Relaxed surfaces of Zr2W3Si4 (Pnma)

Miller indices refer to the conventional cell with roughly a = 6.6 Å, b = 12.8 Å, c = 6.8 Å. A slab's termination, or an adsorbate's site, needn't be the most stable one. Unless it was free, the lattice is the bulk crystal's, which may come from another functional.

A (010) slab (16 Si, 12 W and 8 Zr atoms), relaxed in r2SCAN:
36
Lattice="6.5964 0 0 0 6.7553 0 0 0 26.5013" pbc="T T F"
Si 1.012 3.631 7.472
Si 4.31 6.502 7.472
Zr 0.018 1.097 8.146
Zr 3.317 2.281 8.146
W 5.517 4.516 8.561
W 2.219 5.617 8.561
Si 1.976 0.926 10.052
Si 5.274 2.451 10.052
Si 3.533 4.218 10.074
Si 0.235 5.915 10.074
W 4.398 0.051 10.159
W 1.1 3.326 10.159
W 5.464 4.484 11.699
W 2.166 5.649 11.699
Zr 0.038 1.134 12.046
Zr 3.336 2.243 12.046
Si 1.09 3.661 12.722
Si 4.389 6.472 12.722
Si 2.208 0.283 13.78
Si 5.506 3.094 13.78
Zr 3.26 4.512 14.455
Zr 6.558 5.621 14.455
W 4.431 1.106 14.802
W 1.133 2.272 14.802
W 5.496 3.429 16.343
W 2.198 6.704 16.343
Si 6.362 0.841 16.427
Si 3.063 2.537 16.427
Si 1.322 4.304 16.45
Si 4.62 5.829 16.45
W 4.378 1.139 17.941
W 1.079 2.239 17.941
Zr 3.28 4.474 18.356
Zr 6.578 5.659 18.356
Si 2.286 0.253 19.029
Si 5.584 3.124 19.029

A (101) slab (48 Si, 36 W and 24 Zr atoms), relaxed in r2SCAN:
108
Lattice="9.4417 0 0 0 12.5824 0 0 0 29.98" pbc="T T F"
Si 3.774 3.146 7.586
Si 0.315 3.146 8.586
Si 7.405 3.146 8.619
Zr 5.464 1.286 8.8
Zr 5.464 5.005 8.8
W 2.234 1.585 8.909
W 2.234 4.706 8.909
Zr 0.717 7.442 8.866
Zr 0.717 11.431 8.866
Si 7.484 6.964 9.166
Si 7.484 11.91 9.166
Si 3.373 6.913 9.304
Si 3.373 11.961 9.304
W 7.745 9.437 9.698
W 3.047 9.437 9.757
Si 3.908 3.146 9.972
W 8.625 1.516 10.296
W 8.625 4.775 10.296
W 5.424 7.901 10.372
W 5.424 10.973 10.372
Si 0.668 9.437 10.553
Si 1.337 0.462 10.891
Si 1.337 5.83 10.891
W 1.523 3.146 11.022
W 6.244 3.146 10.989
Si 6.457 0.509 11.204
Si 6.457 5.783 11.204
Zr 3.86 1.121 11.813
Zr 3.86 5.17 11.813
Zr 8.626 7.476 11.805
W 2.344 7.865 11.846
W 2.344 11.009 11.846
Zr 8.626 11.398 11.805
Si 4.318 9.437 12.006
Si 6.771 9.437 11.958
Si 8.663 3.146 12.186
Si 0.741 9.437 13.062
Si 2.68 3.146 13.335
Si 5.129 3.146 13.306
Zr 0.787 1.175 13.446
W 7.096 1.546 13.388
W 7.096 4.746 13.388
Zr 0.787 5.116 13.446
Zr 5.549 7.422 13.434
Zr 5.549 11.452 13.434
Si 2.962 6.832 14.029
Si 2.962 12.042 14.029
W 7.852 9.437 14.215
W 3.193 9.437 14.267
Si 8.091 6.837 14.399
Si 8.091 12.036 14.399
Si 8.731 3.146 14.667
W 4.007 1.56 14.938
W 4.007 4.732 14.938
W 0.826 7.851 15.042
W 0.826 11.023 15.042
Si 5.544 9.437 15.313
Si 6.184 0.546 15.581
Si 6.184 5.745 15.581
W 1.64 3.146 15.713
W 6.423 3.146 15.765
Si 1.871 0.541 15.951
Si 1.871 5.75 15.951
Zr 8.726 1.13 16.546
Zr 8.726 5.161 16.546
Zr 4.046 7.467 16.534
Zr 4.046 11.407 16.534
W 7.179 7.837 16.592
Si 2.153 9.437 16.645
W 7.179 11.037 16.592
Si 9.146 9.437 16.674
Si 4.092 3.146 16.918
Si 5.611 9.437 17.794
Si 0.515 3.146 17.974
Si 7.504 3.146 18.022
W 2.489 1.574 18.134
W 2.489 4.717 18.134
Zr 5.649 1.185 18.175
Zr 5.649 5.106 18.175
Zr 0.974 7.412 18.167
Zr 0.974 11.462 18.167
Si 7.818 6.8 18.776
Si 7.818 12.074 18.776
W 3.311 9.437 18.958
W 8.031 9.437 18.991
Si 3.497 6.753 19.089
Si 3.497 12.121 19.089
Si 4.165 3.146 19.427
W 8.851 1.609 19.608
W 8.851 4.682 19.608
W 5.65 7.807 19.684
W 5.65 11.067 19.684
Si 0.925 9.437 20.008
W 1.786 3.146 20.223
W 6.53 3.146 20.282
Si 1.46 0.621 20.676
Si 1.46 5.67 20.676
Si 6.791 0.672 20.814
Si 6.791 5.619 20.814
Zr 4.116 1.151 21.114
Zr 4.116 5.14 21.114
W 2.599 7.876 21.071
W 2.599 10.997 21.071
Zr 8.811 7.578 21.18
Zr 8.811 11.296 21.18
Si 4.519 9.437 21.394
Si 6.87 9.437 21.361
Si 1.059 9.437 22.394

A (011) slab (32 Si, 24 W and 16 Zr atoms), relaxed in r2SCAN:
72
Lattice="6.5964 0 0 0 14.2812 0 0 0 25.9911" pbc="T T F"
Si 2.179 5.24 7.477
Si 1.119 12.38 7.477
Si 4.563 2.422 7.611
Si 5.332 9.563 7.611
Zr 3.237 0.02 7.653
Zr 0.061 7.161 7.653
Zr 6.55 0.499 8.51
Zr 3.344 7.64 8.51
W 2.258 2.851 8.627
W 1.04 9.991 8.627
W 4.27 4.708 8.875
W 5.624 11.849 8.875
Si 6.357 3.212 9.004
Si 3.537 10.353 9.004
W 1.062 5.267 9.805
W 2.237 12.408 9.805
Si 2.19 0.631 10.03
Si 5.459 6.557 10.001
Si 1.108 7.772 10.03
Si 4.435 13.697 10.001
W 4.434 1.906 10.277
W 5.46 9.047 10.277
Si 3.044 3.993 10.834
Si 0.254 11.133 10.834
W 1.033 2.474 11.237
W 2.265 9.614 11.237
W 5.485 4.365 11.529
W 4.409 11.506 11.529
Zr 3.249 6.679 11.591
Zr 0.049 13.82 11.591
Si 1.3 4.826 12.335
Si 1.998 11.967 12.335
Zr 3.355 0.028 12.531
Si 5.477 1.911 12.523
Zr 6.54 7.169 12.531
Si 4.418 9.051 12.523
Si 1.119 1.285 13.468
Zr 3.241 3.167 13.46
Si 2.179 8.425 13.468
Zr 0.057 10.308 13.46
Si 4.598 5.51 13.656
Si 5.296 12.65 13.656
Zr 6.547 3.657 14.4
Zr 3.348 10.798 14.4
W 2.187 5.971 14.463
W 1.111 13.111 14.463
W 5.563 0.722 14.754
W 4.332 7.862 14.754
Si 6.342 6.343 15.157
Si 3.552 13.484 15.157
W 2.162 1.289 15.714
W 1.136 8.43 15.714
Si 4.406 2.564 15.962
Si 2.161 3.779 15.99
Si 5.488 9.705 15.962
Si 1.137 10.92 15.99
W 4.36 5.069 16.186
W 5.535 12.209 16.186
Si 3.059 7.124 16.988
Si 0.239 14.265 16.988
W 0.972 5.628 17.116
W 2.326 12.768 17.116
W 4.338 0.345 17.364
W 5.557 7.485 17.364
Zr 0.046 2.696 17.481
Zr 3.252 9.837 17.481
Zr 3.36 3.175 18.338
Zr 6.535 10.316 18.338
Si 2.033 0.773 18.38
Si 1.265 7.914 18.38
Si 5.477 5.096 18.514
Si 4.417 12.237 18.514

A (100) slab (32 Si, 24 W and 16 Zr atoms), relaxed in r2SCAN:
72
Lattice="6.7553 0 0 0 12.5824 0 0 0 28.1161" pbc="T T F"
Si 4.304 3.146 7.604
Zr 2.16 1.232 7.712
Zr 2.16 5.059 7.712
Si 6.45 0.524 8.472
Si 6.45 5.767 8.472
W 6.753 3.146 8.628
Si 5.797 9.437 8.642
W 1.085 7.821 8.874
W 1.085 11.053 8.874
Si 3.26 6.907 9.413
Si 3.26 11.967 9.413
Si 2.494 3.146 9.47
W 4.514 1.578 9.704
W 4.514 4.714 9.704
W 3.4 9.437 9.67
Si 0.76 9.437 10.626
Zr 5.6 7.433 10.7
Zr 5.6 11.441 10.7
Zr 1.162 1.139 10.786
Zr 1.162 5.152 10.786
Si 5.972 3.146 11.024
Si 3.647 0.52 11.836
Si 3.647 5.771 11.836
W 3.359 3.146 11.893
W 2.256 7.843 11.875
W 2.256 11.031 11.875
Si 4.292 9.437 12.051
Si 0.964 3.146 12.724
W 5.636 1.557 12.964
W 5.636 4.734 12.964
Si 0.264 6.837 12.968
W 6.678 9.437 12.984
Si 0.264 12.036 12.968
Si 2.541 9.437 13.809
Zr 4.499 7.456 14.019
Zr 4.499 11.418 14.019
Zr 2.256 1.165 14.097
Zr 2.256 5.127 14.097
Si 4.214 3.146 14.307
Si 6.491 0.546 15.148
W 0.077 3.146 15.132
Si 6.491 5.745 15.148
W 1.119 7.849 15.152
W 1.119 11.025 15.152
Si 5.791 9.437 15.392
Si 2.463 3.146 16.065
W 4.499 1.551 16.241
W 4.499 4.74 16.241
W 3.396 9.437 16.223
Si 3.108 6.811 16.28
Si 3.108 12.063 16.28
Si 0.783 9.437 17.093
Zr 5.593 7.43 17.33
Zr 5.593 11.443 17.33
Zr 1.155 1.142 17.416
Zr 1.155 5.15 17.416
Si 5.995 3.146 17.491
W 3.355 3.146 18.446
W 2.241 7.869 18.412
W 2.241 11.005 18.412
Si 4.261 9.437 18.647
Si 3.495 0.615 18.703
Si 3.495 5.676 18.703
W 5.67 1.529 19.242
W 5.67 4.762 19.242
Si 0.958 3.146 19.474
W 0.003 9.437 19.488
Si 0.306 6.815 19.644
Si 0.306 12.058 19.644
Zr 4.595 7.523 20.404
Zr 4.595 11.35 20.404
Si 2.451 9.437 20.512

A (121) slab (48 Si, 36 W and 24 Zr atoms), relaxed in r2SCAN:
108
Lattice="9.4417 0 0 -0.2247 15.7294 0 0 0 26.6132" pbc="T T F"
Si 7.836 0.014 7.572
Si 0.519 2.786 7.873
Si 0.093 10.456 8.22
Si 7.181 10.515 8.212
Si 1.44 13.897 8.247
W 1.912 4.77 8.298
Zr 8.47 5.152 8.267
Si 1.053 7.069 8.28
Zr 8.32 13.098 8.334
Si 6.222 6.834 8.619
W 0.647 0.339 8.733
W 8.337 8.242 8.83
W 7.745 2.095 9.021
W 2.8 2.246 9.05
Si 3.634 9.817 9.132
Si 5.263 1.504 9.274
W 1.986 11.718 9.307
Zr 5.374 4.199 9.436
Zr 5.21 12.02 9.491
Zr 3.584 7.066 9.628
Zr 3.544 14.941 9.614
W 6.682 15.224 9.857
W 1.32 9.063 10.1
W 5.992 9.117 10.05
Si 2.835 4.424 10.403
W 0.622 2.961 10.55
Si 7.845 4.137 10.629
W 8.384 10.857 10.57
Si 1.951 0.749 10.853
Si 8.886 0.703 10.876
Zr 0.577 6.076 10.885
Si 7.34 13.102 10.943
Zr 0.488 13.955 10.938
W 6.887 6.429 11.089
Si 8.485 8.419 11.179
Si 3.055 12.861 11.249
Si 1.131 11.334 11.598
Si 5.347 0.057 11.685
W 6.876 2.043 11.717
Zr 3.852 2.375 11.918
Zr 3.655 10.211 11.941
Si 6.211 11.099 11.862
Si 2.455 7.727 12.01
Si 4.918 7.737 11.965
Si 5.927 4.313 12.196
W 3.766 5.525 12.406
W 5.209 13.332 12.371
Si 1.627 4.093 12.566
W 2.812 15.107 12.657
W 7.597 15.054 12.695
Si 8.499 6.929 13.046
W 6.842 8.997 12.976
Zr 0.753 1.458 13.245
Zr 0.599 9.259 13.239
Zr 8.464 4.207 13.369
Zr 8.393 12.135 13.374
W 2.15 12.396 13.637
Si 0.494 14.465 13.568
W 1.395 6.34 13.918
Si 7.59 1.571 14.048
W 6.18 6.287 13.956
W 5.451 0.14 14.207
W 3.783 8.061 14.242
Si 3.29 1.351 14.418
Si 4.074 13.657 14.648
Si 6.537 13.667 14.603
Zr 5.365 3.29 14.695
Zr 5.337 11.183 14.672
Si 2.782 10.295 14.751
W 2.341 3.621 14.896
Si 3.87 5.608 14.928
Si 7.862 10.059 15.015
Si 5.937 8.533 15.364
Si 0.507 12.975 15.435
W 2.105 14.965 15.524
Si 0.331 4.961 15.737
Zr 8.504 7.439 15.675
Si 1.652 8.292 15.67
Zr 8.415 15.318 15.728
Si 7.266 4.915 15.76
Si 1.372 1.527 15.984
W 0.608 10.536 16.044
W 8.595 2.704 16.063
Si 6.382 1.24 16.21
W 7.672 12.331 16.514
W 3.001 12.277 16.563
W 2.31 6.17 16.756
Zr 5.448 6.452 16.999
Zr 5.409 14.328 16.985
Zr 3.782 9.373 17.123
Zr 3.843 1.465 17.177
Si 3.954 4.161 17.339
W 7.006 9.675 17.306
Si 5.359 11.577 17.481
W 6.417 3.418 17.563
W 1.472 3.569 17.592
W 0.656 13.151 17.783
W 8.57 5.325 17.88
Si 2.77 14.559 17.994
Zr 0.747 0.512 18.346
W 7.305 0.895 18.316
Zr 0.672 8.296 18.279
Si 7.939 14.324 18.333
Si 7.552 7.497 18.366
Si 1.811 10.878 18.401
Si 8.899 10.938 18.393
Si 8.698 2.879 18.74
Si 1.381 5.65 19.041

A (301) slab (80 Si, 60 W and 40 Zr atoms), relaxed in r2SCAN:
180
Lattice="12.5824 0 0 0 21.3124 0 0 0 26.7627" pbc="T T F"
Zr 1.076 3.242 7.752
Zr 5.216 3.242 7.752
Si 3.146 16.23 8.63
Si 9.437 9.413 8.737
Si 6.939 4.963 8.903
Si 11.934 4.963 8.903
Zr 1.09 9.786 9.022
Zr 5.201 9.786 9.022
Si 0.549 12.459 9.011
Si 5.742 12.459 9.011
Si 9.437 13.203 9.002
Si 3.146 20.245 9.01
Si 3.146 4.154 9.079
W 1.598 6.076 9.075
W 4.693 6.076 9.075
Si 6.918 16.006 9.106
Si 11.955 16.006 9.106
Si 0.538 1.178 9.24
Si 5.754 1.178 9.24
W 3.146 1.552 9.195
W 7.773 2.649 9.158
W 11.1 2.649 9.158
Si 3.146 8.008 9.304
Si 9.437 18.253 9.253
W 3.146 12.155 9.379
W 9.437 15.732 9.382
Si 9.437 0.65 9.53
W 9.437 4.922 9.455
Zr 1.316 18.029 9.55
Zr 4.975 18.029 9.55
Zr 7.563 7.555 9.565
Zr 11.311 7.555 9.565
W 7.855 11.147 9.728
W 11.018 11.147 9.728
W 1.573 14.633 9.748
W 4.718 14.633 9.748
Si 3.146 10.067 10.746
Si 9.437 2.799 10.925
Zr 1.158 3.345 10.934
Zr 5.134 3.345 10.934
Zr 7.449 13.938 10.907
Zr 11.424 13.938 10.907
W 1.573 21.038 10.98
W 4.718 21.038 10.98
W 7.861 17.453 11.134
W 11.013 17.453 11.134
Si 6.844 19.7 11.115
Si 12.029 19.7 11.115
W 3.146 5.778 11.233
Si 0.445 6.037 11.2
Si 5.846 6.037 11.2
Si 9.437 6.71 11.235
Si 6.828 9.534 11.234
Si 12.046 9.534 11.234
W 9.437 19.958 11.196
Si 9.437 12.059 11.332
Si 3.146 13.673 11.346
W 3.146 16.435 11.287
Si 3.146 19.062 11.254
W 9.437 9.262 11.395
Si 0.475 16.124 11.378
Si 5.816 16.124 11.378
Zr 7.418 1.035 11.56
Zr 11.456 1.035 11.56
W 1.584 8.222 11.622
W 4.707 8.222 11.622
Si 3.146 1.545 11.715
W 7.861 4.678 11.665
W 11.013 4.678 11.665
Zr 1.179 11.773 11.681
Zr 5.112 11.773 11.681
Si 9.437 15.545 11.87
Si 3.146 3.696 12.817
Zr 7.475 7.498 13.036
Zr 11.399 7.498 13.036
Si 9.437 17.765 12.981
Zr 1.16 18.197 12.984
Zr 5.131 18.197 12.984
W 7.852 11.069 13.057
W 11.022 11.069 13.057
W 1.557 14.633 13.059
W 4.734 14.633 13.059
Si 9.437 0.239 13.225
Si 6.829 3.111 13.303
Si 12.044 3.111 13.303
Si 3.146 7.289 13.339
Si 0.515 20.867 13.27
Si 5.776 20.867 13.27
W 9.437 2.814 13.398
Si 9.437 5.558 13.424
W 3.146 10.033 13.365
W 9.437 13.53 13.405
W 3.146 20.63 13.358
Si 0.538 9.736 13.459
Si 5.753 9.736 13.459
Si 3.146 12.608 13.537
Si 6.806 13.293 13.493
Si 12.068 13.293 13.493
W 1.56 1.778 13.706
W 4.731 1.778 13.706
Zr 1.184 5.349 13.727
Zr 5.108 5.349 13.727
W 7.848 19.527 13.704
W 11.025 19.527 13.704
Zr 7.451 15.963 13.779
Zr 11.423 15.963 13.779
Si 3.146 16.395 13.782
Si 9.437 9.151 13.946
Si 3.146 18.614 14.892
Si 9.437 11.302 15.047
Zr 7.471 1.074 15.081
Zr 11.403 1.074 15.081
W 7.876 4.625 15.141
W 10.998 4.625 15.141
W 1.569 8.169 15.098
W 4.722 8.169 15.098
Zr 1.127 11.812 15.202
Zr 5.165 11.812 15.202
Si 3.146 0.788 15.431
W 3.146 3.585 15.368
Si 6.767 18.035 15.385
Si 12.107 18.035 15.385
Si 9.437 20.487 15.417
Si 0.536 3.313 15.529
Si 5.755 3.313 15.529
Si 3.146 6.137 15.528
W 9.437 7.069 15.53
Si 9.437 15.098 15.508
W 9.437 17.724 15.476
Si 6.736 6.81 15.562
Si 12.137 6.81 15.562
W 3.146 14.202 15.567
Si 0.553 14.46 15.648
Si 5.738 14.46 15.648
W 1.57 16.707 15.629
W 4.722 16.707 15.629
Zr 7.449 9.503 15.829
Zr 11.425 9.503 15.829
Si 3.146 10.049 15.838
W 7.864 13.121 15.782
W 11.009 13.121 15.782
Zr 1.158 20.222 15.856
Zr 5.133 20.222 15.856
Si 9.437 2.78 16.017
W 1.564 1.7 17.035
W 4.727 1.7 17.035
W 7.865 19.526 17.015
W 11.009 19.526 17.015
Zr 1.272 5.292 17.198
Zr 5.019 5.292 17.198
Si 3.146 12.197 17.232
Zr 7.607 16.131 17.213
Zr 11.267 16.131 17.213
W 3.146 7.925 17.307
W 9.437 0.692 17.384
W 3.146 18.427 17.381
Si 9.437 4.839 17.459
Si 6.829 11.669 17.523
Si 12.045 11.669 17.523
Si 3.146 15.906 17.51
W 1.482 10.198 17.605
W 4.809 10.198 17.605
W 9.437 11.296 17.568
Zr 7.381 3.061 17.741
Zr 11.493 3.061 17.741
W 7.889 6.771 17.688
W 10.984 6.771 17.688
Si 9.437 8.693 17.684
Si 0.627 18.153 17.656
Si 5.664 18.153 17.656
Si 6.84 0.388 17.752
Si 12.033 0.388 17.752
Si 9.437 13.915 17.753
Si 3.146 20.956 17.76
Si 0.648 7.884 17.86
Si 5.643 7.884 17.86
Si 3.146 3.434 18.026
Si 9.437 17.93 18.133
Zr 7.367 9.605 19.011
Zr 11.507 9.605 19.011

A (111) slab (48 Si, 36 W and 24 Zr atoms), relaxed in r2SCAN:
108
Lattice="9.4417 0 0 4.6085 13.4384 0 0 0 29.0975" pbc="T T F"
Si 2.567 5.859 7.545
Si 4.95 5.853 7.53
W 6.886 7.139 8.351
Zr 10.058 7.561 8.369
Si 5.916 2.597 8.555
Si 8.548 5.4 8.628
W 3.742 3.893 8.742
Si 1.618 2.499 8.944
Zr 3.855 0.781 9.06
W 6.813 0.395 9.184
Zr 5.316 10.022 9.224
Si 12.117 9.288 9.315
Si 9.944 11.911 9.294
Si 7.913 9.175 9.453
W 3.784 6.972 9.628
W 6.178 5.051 9.734
W 10.877 5.074 9.741
Zr 8.446 2.963 9.878
Zr 0.779 0.221 10.402
Si 5.967 7.713 10.503
W 7.696 11.543 10.523
W 12.351 11.562 10.493
W 10.012 9.794 10.718
Si 3.891 4.793 10.931
Si 11.075 7.524 10.85
Zr 8.48 6.726 11.193
Si 7.665 0.664 11.325
Zr 5.405 2.44 11.307
W 2.31 2.829 11.42
Si 5.303 11.232 11.499
Si 3.253 0.511 11.604
W 10.057 12.79 11.811
Si 7.289 4.33 11.933
Si 9.754 4.311 11.913
Zr 3.801 8.944 11.978
W 6.956 9.281 12.12
W 2.254 5.817 12.516
Zr 5.411 6.174 12.679
Si 11.357 10.761 12.723
Si 8.897 10.737 12.774
W 8.602 2.307 12.929
Si 1.339 1.122 13.055
Si 3.908 3.871 13.167
W 6.94 12.258 13.246
Zr 13.257 12.593 13.365
Si 6.461 0.987 13.452
Zr 10.157 8.364 13.487
Si 7.585 7.574 13.831
Si 5.359 10.323 13.797
W 8.609 5.273 13.977
W 6.24 3.521 14.14
Zr 3.88 1.361 14.23
W 1.597 3.493 14.22
Si 3.264 7.433 14.173
Si 10.786 6.006 14.925
W 12.453 9.946 14.877
Zr 10.171 12.077 14.867
W 7.81 9.918 14.957
W 5.441 8.166 15.121
Si 8.691 3.115 15.3
Si 6.466 5.865 15.267
Zr 3.894 5.074 15.611
Si 7.589 12.452 15.645
Zr 0.793 0.846 15.733
W 7.111 1.18 15.852
Si 10.142 9.567 15.93
Si 12.712 12.317 16.042
W 5.448 11.131 16.168
Si 5.153 2.701 16.324
Si 2.694 2.677 16.375
Zr 8.639 7.265 16.418
W 11.796 7.622 16.581
W 7.094 4.158 16.978
Zr 10.25 4.494 17.119
Si 4.296 9.128 17.184
Si 6.762 9.108 17.165
W 3.993 0.648 17.287
Si 10.797 12.928 17.494
Si 8.747 2.206 17.599
W 11.74 10.61 17.678
Zr 8.645 10.999 17.79
Si 6.385 12.775 17.773
Zr 5.57 6.712 17.904
Si 2.975 5.914 18.247
Si 10.16 8.645 18.166
W 4.038 3.644 18.379
W 1.7 1.876 18.604
W 6.354 1.896 18.574
Si 8.083 5.726 18.594
Zr 13.271 13.217 18.696
Zr 5.604 10.475 19.22
W 3.174 8.364 19.356
W 7.872 8.387 19.364
W 10.266 6.466 19.469
Si 6.138 4.264 19.645
Si 4.106 1.527 19.803
Si 1.934 4.15 19.783
Zr 8.734 3.416 19.874
W 7.237 13.043 19.914
Zr 10.195 12.657 20.038
Si 12.432 10.939 20.153
W 10.309 9.545 20.355
Si 5.502 8.039 20.469
Si 8.134 10.841 20.543
Zr 3.992 5.877 20.728
W 7.164 6.3 20.747
Si 9.1 7.585 21.567
Si 11.483 7.579 21.552

A (021) slab (48 Si, 36 W and 24 Zr atoms), relaxed in r2SCAN:
108
Lattice="6.5964 0 0 0 18.4622 0 0 0 27.839" pbc="T T F"
Si 0.155 1.139 7.261
Si 5.359 6.245 7.497
Si 4.471 10.283 7.454
Zr 6.527 3.762 7.659
Si 5.609 14.979 7.905
Si 1.285 15.79 7.864
W 5.926 17.437 8.046
Zr 3.306 7.916 8.186
W 4.512 12.788 8.151
W 4.479 1.518 8.338
Si 2.036 2.169 8.362
Zr 3.334 4.531 8.398
Si 1.09 6.123 8.428
W 2.256 10.887 8.455
Si 6.399 11.285 8.455
W 2.005 18.06 8.601
W 1.026 13.462 8.695
Zr 6.448 8.607 8.851
Zr 3.306 15.437 9.647
Si 4.316 17.972 9.806
Si 5.257 3.315 9.857
Si 3.014 12.669 10.035
W 5.565 5.897 10.078
W 4.439 10.455 10.156
Zr 0.071 1.04 10.271
Si 2.154 9.163 10.29
W 1.096 4.04 10.363
W 5.47 13.138 10.549
Zr 6.517 16.233 10.46
Si 4.384 8.017 10.692
W 2.155 6.711 10.787
W 1.057 11.309 10.917
Zr 3.298 1.805 10.982
Si 3.569 4.613 11.034
Si 2.19 17.625 11.027
Si 1.278 13.935 11.141
Zr 0.023 8.635 12.108
Si 4.591 14.984 12.092
Si 0.224 5.872 12.215
Si 5.48 11.184 12.272
W 4.387 17.546 12.336
W 5.536 3.713 12.368
Si 1.109 2.376 12.487
W 4.383 6.491 12.786
Zr 3.265 12.694 12.76
W 2.2 15.617 12.786
Si 5.5 1.238 12.893
Zr 3.327 9.422 12.859
W 2.171 4.534 13.097
W 1.12 18.406 13.127
Si 6.36 16.277 13.33
Si 1.969 7.116 13.384
Si 1.087 10.886 13.4
Zr 6.56 13.491 13.495
Zr 3.262 1.843 14.344
Si 4.385 4.449 14.439
Si 5.267 8.219 14.455
Si 3.062 17.52 14.509
W 5.47 10.801 14.742
W 4.418 15.39 14.712
Si 2.202 14.096 14.946
Zr 0.029 5.913 14.98
Zr 6.563 2.641 15.079
W 1.085 8.843 15.053
W 5.499 18.18 15.053
Si 4.407 12.959 15.352
W 2.238 11.622 15.471
W 1.088 16.251 15.503
Si 2.182 4.15 15.567
Si 3.523 9.463 15.624
Si 1.293 0.351 15.747
Zr 3.321 6.7 15.731
Si 4.576 1.4 16.698
Si 0.271 10.722 16.805
Si 5.488 16.172 16.812
W 4.355 4.025 16.922
Zr 0 13.53 16.857
Si 1.085 7.318 17.147
W 5.453 8.623 17.052
W 2.172 2.197 17.29
Zr 3.219 17.564 17.379
Si 5.452 6.172 17.549
W 4.394 11.295 17.476
Zr 3.369 14.295 17.568
W 1.14 4.88 17.683
Si 6.312 2.666 17.804
W 2.267 9.437 17.761
Si 1.959 12.02 17.982
Si 1.018 15.824 18.033
Zr 0.008 18.36 18.192
Zr 3.15 6.728 18.988
W 4.324 1.873 19.144
W 5.303 15.737 19.238
Si 3.101 4.05 19.384
W 5.554 4.448 19.384
Si 4.388 9.211 19.411
Zr 0.036 10.804 19.441
Si 5.334 13.165 19.477
W 1.181 13.816 19.501
W 1.213 2.546 19.688
Zr 0.007 7.418 19.653
W 2.628 16.36 19.793
Si 2.311 0.356 19.934
Si 4.583 18.007 19.975
Zr 3.229 11.573 20.18
Si 2.061 9.09 20.342
Si 1.173 5.051 20.385
Si 3.453 14.196 20.578
